Relaxed structures from a DFT study of Ti(CH3CH(CH3)O)2 adsorbed on Al-terminated Al3Ti(110)

They can include metastable forms and reference structures, such as a clean host or a free molecule. Learned potentials proposed many of the starting structures, and made any amorphous part.

A slab (Al66C6H14O2Ti19, net moment 0.4 μB), relaxed in rev-vdW-DF2 with the first 48 atoms held:
107
Lattice="10.842 0 0 -2.7105 12.9145 0 0 0 25" pbc="T T F"
Al 1.355 2.152 6
Al 4.066 2.152 6
Al 6.776 2.152 6
Al 9.487 2.152 6
Al -1.355 6.457 6
Al 1.355 6.457 6
Al 4.066 6.457 6
Al 6.776 6.457 6
Al -1.355 10.762 6
Al 1.355 10.762 6
Al 4.066 10.762 6
Al 6.776 10.762 6
Al 0 0 7.355
Ti 2.711 0 7.355
Al 5.421 0 7.355
Ti 8.132 0 7.355
Ti 0 4.305 7.355
Al 2.71 4.305 7.355
Ti 5.421 4.305 7.355
Al 8.132 4.305 7.355
Al 0 8.61 7.355
Ti 2.711 8.61 7.355
Al 5.421 8.61 7.355
Ti 8.131 8.61 7.355
Al 1.355 2.152 8.71
Al 4.066 2.152 8.71
Al 6.776 2.152 8.71
Al 9.487 2.152 8.71
Al -1.355 6.457 8.71
Al 1.355 6.457 8.71
Al 4.066 6.457 8.71
Al 6.776 6.457 8.71
Al -1.355 10.762 8.71
Al 1.355 10.762 8.71
Al 4.066 10.762 8.71
Al 6.776 10.762 8.71
Ti 0 0 10.066
Al 2.711 0 10.066
Ti 5.421 0 10.066
Al 8.132 0 10.066
Al 0 4.305 10.066
Ti 2.71 4.305 10.066
Al 5.421 4.305 10.066
Ti 8.132 4.305 10.066
Ti 0 8.61 10.066
Al 2.711 8.61 10.066
Ti 5.421 8.61 10.066
Al 8.131 8.61 10.066
Al 1.354 2.15 11.412
Al 4.066 2.152 11.41
Al 6.777 2.155 11.412
Al 9.487 2.152 11.421
Al -1.349 6.448 11.411
Al 1.361 6.452 11.378
Al 4.064 6.454 11.4
Al 6.774 6.453 11.409
Al -1.353 10.766 11.409
Al 1.357 10.765 11.4
Al 4.06 10.767 11.378
Al 6.77 10.771 11.41
Ti 8.131 8.61 12.729
Ti 0.008 4.322 12.799
Ti 5.425 4.315 12.788
Ti 2.711 8.61 12.776
Ti -0.004 12.904 12.788
Ti 5.413 12.897 12.799
Al 0.008 8.578 12.906
Al 5.413 8.642 12.906
Al 5.41 0.021 12.954
Al 2.721 4.284 12.954
Al 8.138 4.336 13.006
Al 8.125 12.883 13.006
Al 1.407 6.439 14.001
Al 4.014 10.78 14.002
Al 1.349 2.154 14.066
Al 4.066 2.152 14.071
Al 6.783 2.151 14.066
Al 9.487 2.153 14.075
Al 4.071 6.462 14.053
Al 6.748 6.475 14.077
Al -1.327 10.744 14.077
Al 1.35 10.758 14.053
Al -1.303 6.443 14.183
Al 6.724 10.777 14.18
Ti 8.13 8.611 15.337
O -1.443 7.229 15.939
O 6.863 9.994 15.937
H 0.534 7.216 16.512
H 4.894 10.068 16.532
H -0.454 4.974 16.941
H 5.953 12.279 16.943
C -0.461 7.139 16.999
C 5.896 10.116 17.008
H 5.945 7.985 17.414
H -0.569 9.268 17.403
C -0.59 5.784 17.673
C 6.073 11.468 17.677
C -0.633 8.312 17.949
C 6.043 8.939 17.958
H 9.257 5.678 18.132
H 7.076 11.545 18.125
H 0.175 5.673 18.457
H -1.603 8.254 18.467
H 7.02 8.969 18.467
H 5.32 11.604 18.468
H 0.159 8.306 18.711
H 5.259 8.97 18.729

A slab (Al66C6H14O2Ti19, net moment 0.4 μB), relaxed in rev-vdW-DF2 with the first 48 atoms held:
107
Lattice="10.842 0 0 -2.7105 12.9145 0 0 0 25" pbc="T T F"
Al 1.355 2.152 6
Al 4.066 2.152 6
Al 6.776 2.152 6
Al 9.487 2.152 6
Al -1.355 6.457 6
Al 1.355 6.457 6
Al 4.066 6.457 6
Al 6.776 6.457 6
Al -1.355 10.762 6
Al 1.355 10.762 6
Al 4.066 10.762 6
Al 6.776 10.762 6
Al 0 0 7.355
Ti 2.711 0 7.355
Al 5.421 0 7.355
Ti 8.132 0 7.355
Ti 0 4.305 7.355
Al 2.71 4.305 7.355
Ti 5.421 4.305 7.355
Al 8.132 4.305 7.355
Al 0 8.61 7.355
Ti 2.711 8.61 7.355
Al 5.421 8.61 7.355
Ti 8.131 8.61 7.355
Al 1.355 2.152 8.71
Al 4.066 2.152 8.71
Al 6.776 2.152 8.71
Al 9.487 2.152 8.71
Al -1.355 6.457 8.71
Al 1.355 6.457 8.71
Al 4.066 6.457 8.71
Al 6.776 6.457 8.71
Al -1.355 10.762 8.71
Al 1.355 10.762 8.71
Al 4.066 10.762 8.71
Al 6.776 10.762 8.71
Ti 0 0 10.066
Al 2.711 0 10.066
Ti 5.421 0 10.066
Al 8.132 0 10.066
Al 0 4.305 10.066
Ti 2.71 4.305 10.066
Al 5.421 4.305 10.066
Ti 8.132 4.305 10.066
Ti 0 8.61 10.066
Al 2.711 8.61 10.066
Ti 5.421 8.61 10.066
Al 8.131 8.61 10.066
Al 1.349 2.161 11.41
Al 4.068 2.156 11.409
Al 6.778 2.156 11.4
Al 9.481 2.157 11.378
Al -1.354 6.46 11.412
Al 1.355 6.457 11.421
Al 4.065 6.455 11.412
Al 6.776 6.457 11.41
Al -1.358 10.758 11.409
Al 1.361 10.753 11.41
Al 4.072 10.757 11.378
Al 6.774 10.759 11.4
Ti 2.71 0 12.73
Ti 8.131 0 12.776
Ti -0.008 4.288 12.799
Ti 5.417 4.294 12.788
Ti 2.718 8.627 12.799
Ti 8.135 8.62 12.788
Al 10.834 0.032 12.906
Al 2.718 12.883 12.906
Al 2.704 4.273 13.006
Al 8.121 4.326 12.954
Al 0.006 8.641 13.006
Al 5.431 8.589 12.954
Al 9.435 2.17 14.001
Al 4.117 10.745 14.002
Al 4.093 2.135 14.078
Al 6.771 2.148 14.053
Al -1.349 6.456 14.066
Al 1.355 6.457 14.075
Al 4.059 6.458 14.066
Al 6.776 6.457 14.071
Al -1.384 10.78 14.077
Al 6.781 10.767 14.053
Al 1.303 2.166 14.181
Al 1.407 10.748 14.18
Ti 2.711 0 15.338
O 1.441 1.381 15.938
O 1.268 11.532 15.937
H 10.308 1.414 16.517
H 3.237 11.463 16.532
H 0.475 3.649 16.932
H 2.187 9.246 16.935
C 0.463 1.485 17.001
C 2.235 11.41 17.007
H 4.89 0.624 17.422
H -2.158 12.271 17.414
C 0.606 2.842 17.669
C 2.064 10.054 17.671
C 0.627 0.314 17.955
C 2.084 12.582 17.962
H 1.603 2.941 18.125
H 1.061 9.972 18.119
H 1.6 0.365 18.471
H -0.156 2.963 18.453
H 2.817 9.919 18.462
H 1.107 12.547 18.469
H 10.679 0.331 18.72
H 2.868 12.55 18.733

A slab (Al66C6H14O2Ti19, net moment 0.4 μB), relaxed in rev-vdW-DF2 with the first 48 atoms held:
107
Lattice="10.842 0 0 -2.7105 12.9145 0 0 0 25" pbc="T T F"
Al 1.355 2.152 6
Al 4.066 2.152 6
Al 6.776 2.152 6
Al 9.487 2.152 6
Al -1.355 6.457 6
Al 1.355 6.457 6
Al 4.066 6.457 6
Al 6.776 6.457 6
Al -1.355 10.762 6
Al 1.355 10.762 6
Al 4.066 10.762 6
Al 6.776 10.762 6
Al 0 0 7.355
Ti 2.711 0 7.355
Al 5.421 0 7.355
Ti 8.132 0 7.355
Ti 0 4.305 7.355
Al 2.71 4.305 7.355
Ti 5.421 4.305 7.355
Al 8.132 4.305 7.355
Al 0 8.61 7.355
Ti 2.711 8.61 7.355
Al 5.421 8.61 7.355
Ti 8.131 8.61 7.355
Al 1.355 2.152 8.71
Al 4.066 2.152 8.71
Al 6.776 2.152 8.71
Al 9.487 2.152 8.71
Al -1.355 6.457 8.71
Al 1.355 6.457 8.71
Al 4.066 6.457 8.71
Al 6.776 6.457 8.71
Al -1.355 10.762 8.71
Al 1.355 10.762 8.71
Al 4.066 10.762 8.71
Al 6.776 10.762 8.71
Ti 0 0 10.066
Al 2.711 0 10.066
Ti 5.421 0 10.066
Al 8.132 0 10.066
Al 0 4.305 10.066
Ti 2.71 4.305 10.066
Al 5.421 4.305 10.066
Ti 8.132 4.305 10.066
Ti 0 8.61 10.066
Al 2.711 8.61 10.066
Ti 5.421 8.61 10.066
Al 8.131 8.61 10.066
Al 1.349 2.161 11.41
Al 4.068 2.156 11.409
Al 6.778 2.156 11.4
Al 9.481 2.157 11.378
Al -1.354 6.46 11.412
Al 1.355 6.457 11.421
Al 4.065 6.455 11.412
Al 6.776 6.457 11.41
Al -1.358 10.758 11.409
Al 1.361 10.753 11.41
Al 4.072 10.757 11.378
Al 6.774 10.759 11.4
Ti 2.711 0 12.73
Ti 8.131 0 12.776
Ti -0.008 4.287 12.799
Ti 5.417 4.294 12.788
Ti 2.718 8.627 12.799
Ti 8.135 8.62 12.788
Al 10.834 0.032 12.906
Al 2.718 12.883 12.906
Al 2.704 4.273 13.006
Al 8.121 4.326 12.954
Al 0.006 8.641 13.006
Al 5.432 8.588 12.954
Al 9.435 2.17 14.002
Al 4.117 10.744 14.002
Al 4.094 2.134 14.077
Al 6.771 2.148 14.053
Al -1.349 6.456 14.066
Al 1.355 6.457 14.075
Al 4.059 6.458 14.066
Al 6.776 6.457 14.071
Al -1.384 10.78 14.077
Al 6.781 10.766 14.053
Al 1.303 2.166 14.18
Al 1.407 10.748 14.18
Ti 2.711 0 15.338
O 1.442 1.381 15.937
O 1.267 11.532 15.937
H 10.314 1.447 16.53
H 3.236 11.46 16.533
H 0.521 3.663 16.943
H 2.181 9.246 16.94
C 0.474 1.499 17.006
C 2.234 11.409 17.008
H 4.892 0.625 17.418
H -2.18 12.283 17.413
C 0.644 2.852 17.676
C 2.06 10.056 17.675
C 0.624 0.323 17.956
C 2.085 12.584 17.96
H 1.646 2.933 18.125
H 1.057 9.976 18.122
H 1.601 0.356 18.465
H -0.11 2.984 18.467
H 2.812 9.92 18.467
H 1.108 12.552 18.468
H 10.682 0.351 18.727
H 2.869 12.553 18.731

A slab (Al66C6H14O2Ti19, net moment 0.4 μB), relaxed in rev-vdW-DF2 with the first 48 atoms held:
107
Lattice="10.842 0 0 -2.7105 12.9145 0 0 0 25" pbc="T T F"
Al 1.355 2.152 6
Al 4.066 2.152 6
Al 6.776 2.152 6
Al 9.487 2.152 6
Al -1.355 6.457 6
Al 1.355 6.457 6
Al 4.066 6.457 6
Al 6.776 6.457 6
Al -1.355 10.762 6
Al 1.355 10.762 6
Al 4.066 10.762 6
Al 6.776 10.762 6
Al 0 0 7.355
Ti 2.711 0 7.355
Al 5.421 0 7.355
Ti 8.132 0 7.355
Ti 0 4.305 7.355
Al 2.71 4.305 7.355
Ti 5.421 4.305 7.355
Al 8.132 4.305 7.355
Al 0 8.61 7.355
Ti 2.711 8.61 7.355
Al 5.421 8.61 7.355
Ti 8.131 8.61 7.355
Al 1.355 2.152 8.71
Al 4.066 2.152 8.71
Al 6.776 2.152 8.71
Al 9.487 2.152 8.71
Al -1.355 6.457 8.71
Al 1.355 6.457 8.71
Al 4.066 6.457 8.71
Al 6.776 6.457 8.71
Al -1.355 10.762 8.71
Al 1.355 10.762 8.71
Al 4.066 10.762 8.71
Al 6.776 10.762 8.71
Ti 0 0 10.066
Al 2.711 0 10.066
Ti 5.421 0 10.066
Al 8.132 0 10.066
Al 0 4.305 10.066
Ti 2.71 4.305 10.066
Al 5.421 4.305 10.066
Ti 8.132 4.305 10.066
Ti 0 8.61 10.066
Al 2.711 8.61 10.066
Ti 5.421 8.61 10.066
Al 8.131 8.61 10.066
Al 1.35 2.161 11.41
Al 4.069 2.156 11.409
Al 6.779 2.156 11.4
Al 9.482 2.157 11.379
Al -1.354 6.46 11.412
Al 1.355 6.457 11.421
Al 4.064 6.455 11.411
Al 6.776 6.457 11.41
Al -1.358 10.758 11.409
Al 1.361 10.752 11.406
Al 4.071 10.757 11.381
Al 6.774 10.759 11.4
Ti 2.712 -0.001 12.734
Ti 8.131 0 12.776
Ti -0.008 4.288 12.799
Ti 5.417 4.294 12.788
Ti 2.717 8.628 12.8
Ti 8.134 8.62 12.789
Al 10.833 0.032 12.903
Al 2.72 12.885 12.903
Al 2.704 4.272 13.008
Al 8.121 4.326 12.954
Al 0.005 8.643 13.004
Al 5.43 8.591 12.954
Al 9.436 2.17 14.003
Al 4.116 10.748 14.009
Al 4.095 2.134 14.076
Al 6.771 2.148 14.053
Al -1.349 6.457 14.066
Al 1.355 6.458 14.074
Al 4.059 6.459 14.065
Al 6.775 6.458 14.07
Al -1.388 10.781 14.076
Al 6.779 10.768 14.053
Al 1.303 2.163 14.179
Al 1.408 10.752 14.166
Ti 0.003 12.909 15.344
O 1.448 1.379 15.934
O 1.269 11.527 15.926
H 10.333 1.486 16.563
H 3.067 10.907 16.698
C 0.502 1.516 17.021
H 0.594 3.678 16.96
H 1.377 9.122 17.046
C 2.063 11.176 17.083
H 5.318 0.328 17.437
H -2.192 12.298 17.422
C 0.713 2.863 17.69
C 1.444 9.961 17.755
C 0.646 0.334 17.966
C 2.19 12.388 17.991
H 1.724 2.923 18.121
H 0.431 10.196 18.116
H 1.208 12.673 18.403
H 1.636 0.343 18.452
H -0.024 3.01 18.494
H 2.059 9.643 18.61
H 10.724 0.378 18.755
H 2.858 12.163 18.836

A slab (Al66C6H14O2Ti19, net moment 0.4 μB), relaxed in rev-vdW-DF2 with the first 48 atoms held:
107
Lattice="10.842 0 0 -2.7105 12.9145 0 0 0 25" pbc="T T F"
Al 1.355 2.152 6
Al 4.066 2.152 6
Al 6.776 2.152 6
Al 9.487 2.152 6
Al -1.355 6.457 6
Al 1.355 6.457 6
Al 4.066 6.457 6
Al 6.776 6.457 6
Al -1.355 10.762 6
Al 1.355 10.762 6
Al 4.066 10.762 6
Al 6.776 10.762 6
Al 0 0 7.355
Ti 2.711 0 7.355
Al 5.421 0 7.355
Ti 8.132 0 7.355
Ti 0 4.305 7.355
Al 2.71 4.305 7.355
Ti 5.421 4.305 7.355
Al 8.132 4.305 7.355
Al 0 8.61 7.355
Ti 2.711 8.61 7.355
Al 5.421 8.61 7.355
Ti 8.131 8.61 7.355
Al 1.355 2.152 8.71
Al 4.066 2.152 8.71
Al 6.776 2.152 8.71
Al 9.487 2.152 8.71
Al -1.355 6.457 8.71
Al 1.355 6.457 8.71
Al 4.066 6.457 8.71
Al 6.776 6.457 8.71
Al -1.355 10.762 8.71
Al 1.355 10.762 8.71
Al 4.066 10.762 8.71
Al 6.776 10.762 8.71
Ti 0 0 10.066
Al 2.711 0 10.066
Ti 5.421 0 10.066
Al 8.132 0 10.066
Al 0 4.305 10.066
Ti 2.71 4.305 10.066
Al 5.421 4.305 10.066
Ti 8.132 4.305 10.066
Ti 0 8.61 10.066
Al 2.711 8.61 10.066
Ti 5.421 8.61 10.066
Al 8.131 8.61 10.066
Al 1.35 2.161 11.412
Al 4.069 2.156 11.409
Al 6.779 2.156 11.4
Al 9.482 2.157 11.378
Al -1.354 6.46 11.412
Al 1.355 6.457 11.421
Al 4.065 6.455 11.411
Al 6.776 6.458 11.41
Al -1.357 10.758 11.409
Al 1.361 10.752 11.406
Al 4.072 10.757 11.381
Al 6.774 10.759 11.4
Ti 0.002 12.913 12.733
Ti 8.131 0.001 12.776
Ti -0.007 4.288 12.799
Ti 5.418 4.294 12.788
Ti 2.718 8.627 12.799
Ti 8.135 8.62 12.789
Al 10.834 0.032 12.903
Al 2.72 12.885 12.904
Al 2.705 4.272 13.008
Al 8.121 4.326 12.954
Al 0.005 8.642 13.004
Al 5.431 8.591 12.954
Al 9.437 2.17 14.001
Al 4.118 10.747 14.008
Al 4.095 2.134 14.077
Al 6.772 2.149 14.053
Al -1.349 6.457 14.066
Al 1.356 6.458 14.075
Al 4.06 6.459 14.065
Al 6.776 6.458 14.07
Al -1.386 10.781 14.076
Al 6.781 10.768 14.053
Al 1.304 2.163 14.184
Al 1.41 10.75 14.166
Ti 0.008 12.907 15.341
O 1.448 1.373 15.938
O 1.273 11.525 15.926
H 10.312 1.333 16.51
H 3.088 10.937 16.686
C 0.462 1.434 16.997
H 0.402 3.598 16.951
H 1.432 9.122 17.042
C 2.081 11.187 17.077
H 5.302 0.348 17.432
H -2.09 12.219 17.39
C 0.556 2.788 17.68
C 1.489 9.961 17.752
C 0.665 0.26 17.941
C 2.192 12.399 17.987
H 1.548 2.915 18.141
H 0.474 10.176 18.12
H 1.208 12.666 18.405
H 1.635 0.338 18.457
H -0.212 2.876 18.462
H 2.115 9.652 18.602
H 10.717 0.242 18.707
H 2.868 12.185 18.827
